Relaxed structures: Pnma K2SO4(100) on R-3m Sb2Te3(0001)

2 cells of K2SO4(100) on 7 of Sb2Te3(0001), with [010] along [41-50]; the film is strained by −0.2% and −1.1% in the plane and +0.9% along its normal. The learned potential PET-MAD placed the film on the substrate, for up to three pairs of terminations. DFT then relaxed up to 6 Å on each side of the interface, with the rest of the substrate held and the rest of the film rigid, and the same atoms of each slab alone.

The strained slab of Pnma K2SO4(100) alone (40 K, 80 O and 20 S atoms), relaxed in r2SCAN+rVV10:
140
Lattice="-2.141 11.1251 0 -8.5641 -7.4168 0 0 0 32" pbc="T T F"
K -2.94 1.04 6.626
K -4.011 6.603 6.626
O -0.327 1.576 7.03
O -1.397 7.137 7.03
O -3.667 -1.119 7.801
O -4.737 4.443 7.801
K -7.032 0.303 7.986
O -4.917 2.03 7.967
K -8.103 5.866 7.985
O -5.987 7.593 7.967
O -5.849 -2.175 8.071
O -6.919 3.388 8.071
S -4.418 -2.236 8.436
S -5.489 3.327 8.436
S -0.372 1.591 8.504
S -1.443 7.153 8.504
O -8.488 -4.516 9.031
O -9.558 1.047 9.03
O -1.78 1.352 8.954
O -2.85 6.915 8.954
O -8.072 -6.887 9.07
O -9.142 -1.325 9.07
K -2.383 4.078 9.321
K -3.454 9.641 9.321
O -4.258 -2.144 9.912
O -5.328 3.419 9.912
K -3.974 0.792 10.272
K -5.044 6.355 10.272
K -7.205 -2.621 10.4
K -8.275 2.942 10.4
O -6.673 0.34 10.694
O -7.744 5.903 10.694
K -8.73 -5.828 11.702
K -9.801 -0.265 11.702
O -2.171 -0.455 11.876
O -2.801 2.724 11.893
O -0.966 4.298 11.916
O -3.241 5.108 11.876
O -3.871 8.287 11.893
O -2.037 9.861 11.916
S -6.63 0.339 12.175
S -7.7 5.901 12.175
S -2.348 4.044 12.403
S -3.419 9.606 12.403
O -6.388 -4.107 12.698
O -7.155 -0.955 12.682
O -5.23 0.516 12.656
O -7.458 1.456 12.698
O -8.225 4.608 12.682
O -6.3 6.079 12.656
K -4.433 -2.134 12.882
K -5.504 3.429 12.882
O -2.393 4.048 13.877
O -3.463 9.611 13.877
K -2.952 1.045 14.053
K -4.023 6.608 14.053
K -8.216 -2.848 14.246
K -9.286 2.715 14.246
O -8.773 -5.848 14.423
O -9.843 -0.285 14.423
K -6.736 0.332 15.415
K -7.807 5.894 15.415
O -5.942 -2.32 15.648
O -4.024 -0.844 15.611
O -4.783 2.307 15.596
O -7.012 3.242 15.648
O -5.094 4.718 15.611
O -5.853 7.87 15.596
S -8.826 -5.848 15.897
S -9.896 -0.286 15.897
S -4.543 -2.139 16.12
S -5.614 3.423 16.12
O -8.304 -4.555 16.407
O -9.064 -1.402 16.419
O -9.374 1.008 16.407
O -1.659 1.389 16.372
O -10.134 4.16 16.419
O -2.73 6.952 16.372
K -2.457 4.041 16.607
K -3.528 9.604 16.607
O -4.486 -2.14 17.595
O -5.557 3.423 17.595
K -3.937 0.864 17.771
K -5.007 6.427 17.771
K -7.234 -2.665 17.968
K -8.305 2.897 17.968
O -6.676 0.339 18.142
O -7.746 5.902 18.142
K -8.718 -5.841 19.135
K -9.788 -0.279 19.135
O -2.106 -0.398 19.322
O -2.87 2.754 19.336
O -3.177 5.165 19.322
O -3.941 8.317 19.336
O -0.948 4.227 19.363
O -2.019 9.789 19.363
S -6.627 0.338 19.617
S -7.697 5.901 19.617
S -2.346 4.048 19.843
S -3.417 9.61 19.843
O -6.442 -4.156 20.148
O -7.086 -0.977 20.132
O -5.244 0.585 20.104
O -7.513 1.407 20.148
O -8.157 4.585 20.132
O -6.315 6.147 20.104
K -4.439 -2.123 20.329
K -5.51 3.44 20.329
O -2.39 4.05 21.323
O -3.46 9.612 21.323
K -2.936 1.064 21.587
K -4.006 6.627 21.587
K -8.245 -2.871 21.727
K -9.316 2.691 21.727
O -8.647 -5.842 22.025
O -9.717 -0.279 22.025
K -6.665 0.346 22.717
K -7.735 5.909 22.717
O -3.744 -3.197 22.97
O -4.174 -0.825 23.018
O -4.814 2.365 22.97
O -5.245 4.738 23.018
O -6.019 -2.386 23.07
O -7.089 3.176 23.07
S -8.758 -5.862 23.508
S -4.616 -2.141 23.534
S -9.829 -0.3 23.508
S -5.686 3.421 23.534
O -1.6 1.384 23.923
O -2.671 6.946 23.923
O -8.222 -4.58 24.043
O -9.013 -1.432 24.035
O -9.292 0.982 24.043
K -2.654 4.013 24.003
O -10.084 4.131 24.035
K -3.724 9.576 24.003
O -4.582 -2.165 25.011
O -5.653 3.398 25.011
K -7.19 -2.644 25.394
K -8.261 2.919 25.394

The interface (40 K, 80 O, 20 S, 42 Sb and 63 Te atoms), relaxed in r2SCAN+rVV10:
245
Lattice="-2.141 11.1251 0 -8.5641 -7.4168 0 0 0 64" pbc="T T F"
Te -6.418 -3.708 7.553
Te -8.559 0 7.553
Te -4.277 0 7.553
Te -10.7 3.709 7.553
Te -6.418 3.709 7.553
Te -2.136 3.709 7.553
Te -4.277 7.417 7.553
Sb -8.56 -2.469 9.244
Sb -4.278 -2.469 9.244
Sb -6.419 1.239 9.244
Sb -2.137 1.239 9.244
Sb -8.56 4.948 9.244
Sb -4.278 4.948 9.244
Sb -2.137 8.656 9.244
Te -8.562 -4.942 11.216
Te -6.421 -1.234 11.216
Te -2.139 -1.234 11.216
Te -8.562 2.474 11.216
Te -4.28 2.474 11.216
Te -6.421 6.183 11.216
Te -2.139 6.183 11.216
Sb -6.423 -3.708 13.184
Sb -8.564 0 13.184
Sb -4.282 0 13.184
Sb 0 0 13.184
Sb -6.423 3.708 13.184
Sb -2.141 3.708 13.184
Sb -4.282 7.417 13.184
Te -8.564 -2.472 14.885
Te -4.282 -2.472 14.885
Te -6.423 1.236 14.885
Te -2.141 1.236 14.885
Te -8.564 4.944 14.885
Te -4.282 4.944 14.885
Te -2.141 8.653 14.885
Te -8.564 -4.945 17.914
Te -6.423 -1.236 17.914
Te -2.141 -1.236 17.914
Te -8.564 2.472 17.914
Te -4.282 2.472 17.914
Te -6.423 6.181 17.914
Te -2.141 6.181 17.914
Sb -6.423 -3.708 19.615
Sb -8.564 0 19.615
Sb -4.282 0 19.615
Sb 0 0 19.615
Sb -6.423 3.708 19.615
Sb -2.141 3.708 19.615
Sb -4.282 7.417 19.615
Te -8.564 -2.472 21.589
Te -4.282 -2.472 21.589
Te -6.423 1.236 21.589
Te -2.141 1.236 21.589
Te -8.564 4.944 21.589
Te -4.282 4.944 21.589
Te -2.141 8.653 21.589
Sb -8.564 -4.945 23.562
Sb -6.423 -1.236 23.562
Sb -2.141 -1.236 23.562
Sb -8.564 2.472 23.562
Sb -4.282 2.472 23.562
Sb -6.423 6.181 23.562
Sb -2.141 6.181 23.562
Te -6.423 -3.708 25.264
Te -8.564 0 25.264
Te -4.282 0 25.264
Te 0 0 25.264
Te -6.423 3.708 25.264
Te -2.141 3.708 25.264
Te -4.282 7.417 25.264
Te -8.564 -2.472 28.293
Te -4.282 -2.472 28.293
Te -6.423 1.236 28.293
Te -2.141 1.236 28.293
Te -8.564 4.944 28.293
Te -4.282 4.944 28.293
Te -2.141 8.653 28.293
Sb -8.564 -4.945 29.994
Sb -6.423 -1.236 29.994
Sb -2.141 -1.236 29.994
Sb -8.564 2.472 29.994
Sb -4.282 2.472 29.994
Sb -6.423 6.181 29.994
Sb -2.141 6.181 29.994
Te -4.279 7.388 31.947
Te -6.425 -3.693 31.964
Te -8.57 0 31.971
Te -4.264 0.009 31.983
Te -0.013 0.002 31.989
Te -6.42 3.726 31.978
Te -2.14 3.701 31.991
Sb -6.418 1.284 33.891
Sb -8.586 4.998 33.941
Sb -2.193 8.61 33.94
Sb -8.593 -2.481 33.979
Sb -4.27 -2.442 33.95
Sb -2.155 1.205 34.003
Sb -4.242 4.946 33.986
Te -8.622 2.481 35.53
Te -6.382 -1.222 35.579
Te -6.415 6.189 35.637
Te -8.56 -4.941 35.684
Te -2.151 -1.253 35.696
Te -4.303 2.471 35.681
Te -2.131 6.176 35.706
K -6.242 -3.427 38.447
O -7.294 -0.68 38.522
O -8.31 4.819 38.469
K -7.236 2.127 38.564
K -4.56 -0.208 39.43
K -5.633 5.356 39.43
O -2.122 -1.378 39.53
O -2.713 1.793 39.543
O -3.174 4.18 39.528
O -3.808 7.359 39.515
O -3.958 -2.965 39.578
O -5.002 2.589 39.624
O -8.195 -6.681 39.817
S -8.891 4.723 39.838
O -9.291 -1.115 39.886
S -7.848 -0.831 39.898
S -4.69 8.425 40.028
S -3.589 2.865 40.051
O -6.509 -5.106 40.539
K -9.112 -3.974 40.592
O -7.126 -1.951 40.566
O -7.598 0.442 40.634
K -10.203 1.602 40.581
O -8.189 3.626 40.568
O -3.524 2.887 41.54
O -4.638 8.427 41.518
K -1.836 0.314 41.638
K -2.912 5.881 41.634
K -5.183 -3.209 41.959
K -6.244 2.363 41.982
O -4.596 -0.197 42.096
O -5.668 5.363 42.096
K -7.696 -0.81 43.149
K -8.764 4.757 43.124
O -7.426 -3.658 43.343
O -8.497 1.914 43.345
O -0.699 2.193 43.274
O -1.133 4.576 43.258
O -1.769 7.76 43.272
O -2.207 10.14 43.258
S -4.545 -0.2 43.573
S -5.616 5.363 43.573
S -8.814 -3.907 43.799
S -9.884 1.659 43.799
O -5.074 -1.493 44.082
O -3.149 -0.022 44.056
O -5.377 0.918 44.098
O -6.144 4.07 44.082
O -4.219 5.541 44.056
O -6.447 6.48 44.098
K -3.422 2.891 44.282
K -4.493 8.453 44.282
O -8.876 -3.906 45.278
O -9.946 1.656 45.278
K -0.871 0.507 45.453
K -1.942 6.069 45.453
K -6.135 -3.386 45.646
K -7.205 2.177 45.646
O -7.762 -0.823 45.823
O -8.833 4.739 45.823
K -4.655 -0.207 46.815
K -5.726 5.356 46.815
O -3.861 -2.859 47.048
O -1.943 -1.383 47.011
O -2.702 1.769 46.996
O -4.931 2.704 47.048
O -3.013 4.18 47.011
O -3.772 7.332 46.996
S -7.815 -0.824 47.297
S -8.886 4.739 47.297
S -3.533 2.885 47.521
S -4.603 8.448 47.521
O -8.142 -6.566 47.773
O -6.223 -5.093 47.807
O -6.983 -1.941 47.82
O -9.213 -1.003 47.773
O -7.293 0.47 47.807
O -8.053 3.622 47.82
K -8.94 -3.914 48.007
K -10.011 1.649 48.007
O -3.476 2.885 48.995
O -4.546 8.447 48.995
K -1.856 0.326 49.171
K -2.926 5.888 49.171
K -5.153 -3.204 49.368
K -6.224 2.359 49.368
O -4.595 -0.199 49.542
O -5.665 5.364 49.542
K -7.707 -0.817 50.535
K -8.778 4.746 50.535
O -0.789 2.216 50.736
O -1.096 4.627 50.723
O -1.86 7.779 50.736
O -2.166 10.189 50.723
O -7.431 -3.728 50.763
O -8.502 1.834 50.763
S -4.546 -0.2 51.017
S -5.616 5.363 51.017
S -8.827 -3.907 51.246
S -9.897 1.656 51.246
O -4.997 -1.516 51.543
O -3.161 0.048 51.488
O -6.067 4.046 51.543
O -4.231 5.611 51.488
O -5.43 0.866 51.558
O -6.5 6.429 51.558
K -3.405 2.905 51.71
K -4.476 8.468 51.71
O -8.885 -3.908 52.721
O -9.956 1.655 52.721
K -0.912 0.504 52.858
K -1.983 6.066 52.858
K -6.114 -3.388 53.163
K -7.184 2.175 53.163
O -7.887 -0.851 53.251
O -8.958 4.711 53.251
O -2.203 -1.392 54.324
K -4.828 -0.253 54.278
O -2.819 1.776 54.316
O -3.273 4.171 54.324
K -5.899 5.309 54.278
O -3.889 7.338 54.316
S -7.895 -0.848 54.741
S -8.965 4.715 54.741
O -3.859 -2.948 55.147
O -4.93 2.614 55.147
S -3.489 2.887 55.053
S -4.559 8.449 55.053
O -8.22 -6.675 55.232
O -6.385 -5.089 55.225
O -6.999 -1.91 55.233
O -9.291 -1.112 55.232
O -7.456 0.474 55.225
O -8.069 3.653 55.233
K -8.816 -3.907 55.344
K -9.887 1.656 55.344
K -1.919 0.305 56.428
O -2.841 3.004 56.395
K -2.99 5.868 56.428
O -3.911 8.566 56.395

The strained slab of Pnma K2SO4(100) alone (40 K, 80 O and 20 S atoms), relaxed in r2SCAN+rVV10:
140
Lattice="-2.141 11.1251 0 -8.5641 -7.4168 0 0 0 32" pbc="T T F"
K -6.176 -3.398 6.977
O -7.194 -0.709 7
K -7.245 2.165 6.977
O -8.264 4.853 6.999
K -4.53 -0.196 8.068
K -5.6 5.366 8.068
O -3.923 -2.965 8.179
O -2.088 -1.376 8.187
O -2.699 1.802 8.198
O -4.992 2.598 8.179
O -3.157 4.187 8.188
O -3.771 7.365 8.197
O -8.146 -6.667 8.349
O -9.217 -1.099 8.35
S -7.774 -0.821 8.37
S -8.845 4.741 8.369
S -3.598 2.868 8.676
S -4.67 8.43 8.676
O -6.463 -5.093 9.079
K -9.085 -3.958 9.146
O -7.067 -1.926 9.081
O -7.53 0.47 9.079
K -10.155 1.604 9.145
O -8.134 3.637 9.081
O -3.601 2.875 10.165
O -4.672 8.437 10.165
K -1.821 0.317 10.257
K -2.891 5.881 10.256
K -5.186 -3.204 10.547
K -6.256 2.358 10.547
O -4.597 -0.195 10.688
O -5.668 5.368 10.688
K -7.681 -0.802 11.693
K -8.751 4.76 11.693
O -1.124 4.582 11.845
O -2.195 10.144 11.845
O -7.42 -3.653 11.932
O -8.49 1.91 11.932
O -0.692 2.199 11.861
O -1.762 7.761 11.861
S -4.543 -0.196 12.165
S -5.614 5.366 12.165
S -8.808 -3.902 12.389
S -9.878 1.661 12.389
O -3.147 -0.019 12.646
O -4.217 5.544 12.646
O -5.071 -1.49 12.673
O -5.375 0.921 12.688
O -6.142 4.073 12.673
O -6.445 6.483 12.688
K -3.42 2.894 12.872
K -4.491 8.456 12.872
O -8.873 -3.903 13.868
O -9.944 1.659 13.868
K -0.869 0.51 14.044
K -1.94 6.073 14.044
K -6.133 -3.383 14.236
K -7.203 2.18 14.236
O -7.76 -0.82 14.413
O -8.83 4.742 14.413
K -4.653 -0.203 15.405
K -5.723 5.359 15.405
O -3.858 -2.855 15.639
O -1.941 -1.379 15.601
O -2.699 1.772 15.586
O -4.929 2.707 15.639
O -3.011 4.183 15.601
O -3.77 7.335 15.586
S -7.813 -0.821 15.887
S -8.883 4.742 15.887
S -3.53 2.888 16.111
S -4.601 8.451 16.111
O -8.14 -6.563 16.363
O -6.221 -5.09 16.397
O -6.98 -1.937 16.41
O -9.21 -1 16.363
O -7.291 0.473 16.397
O -8.051 3.625 16.41
K -8.938 -3.911 16.597
K -10.009 1.652 16.597
O -3.473 2.888 17.585
O -4.544 8.45 17.585
K -1.853 0.329 17.761
K -2.924 5.891 17.761
K -5.151 -3.2 17.959
K -6.221 2.362 17.959
O -4.592 -0.196 18.132
O -5.663 5.367 18.132
K -7.705 -0.814 19.126
K -8.775 4.749 19.126
O -0.787 2.219 19.327
O -1.093 4.63 19.313
O -1.858 7.782 19.327
O -2.164 10.193 19.313
O -7.429 -3.725 19.353
O -8.499 1.837 19.353
S -4.543 -0.197 19.607
S -5.614 5.366 19.607
S -8.824 -3.904 19.836
S -9.895 1.659 19.836
O -4.995 -1.513 20.133
O -3.159 0.052 20.078
O -5.427 0.869 20.148
O -6.065 4.05 20.133
O -4.229 5.614 20.078
O -6.498 6.432 20.148
K -3.403 2.908 20.3
K -4.473 8.471 20.3
O -8.883 -3.904 21.311
O -9.953 1.658 21.311
K -0.91 0.507 21.448
K -1.98 6.069 21.448
K -6.112 -3.385 21.753
O -7.885 -0.848 21.841
K -7.182 2.178 21.753
O -8.955 4.714 21.841
O -2.2 -1.389 22.914
K -4.826 -0.25 22.868
O -2.816 1.779 22.906
O -3.271 4.174 22.914
K -5.896 5.312 22.868
O -3.887 7.341 22.906
S -7.892 -0.845 23.331
S -8.963 4.718 23.331
S -3.486 2.89 23.643
S -4.557 8.452 23.643
O -3.857 -2.945 23.737
O -4.927 2.617 23.737
O -8.218 -6.672 23.822
O -6.383 -5.086 23.815
O -6.997 -1.907 23.823
O -9.289 -1.109 23.822
O -7.454 0.477 23.815
O -8.067 3.656 23.823
K -8.814 -3.904 23.934
K -9.884 1.659 23.934
K -1.917 0.308 25.019
O -2.838 3.007 24.985
K -2.987 5.871 25.019
O -3.909 8.569 24.985
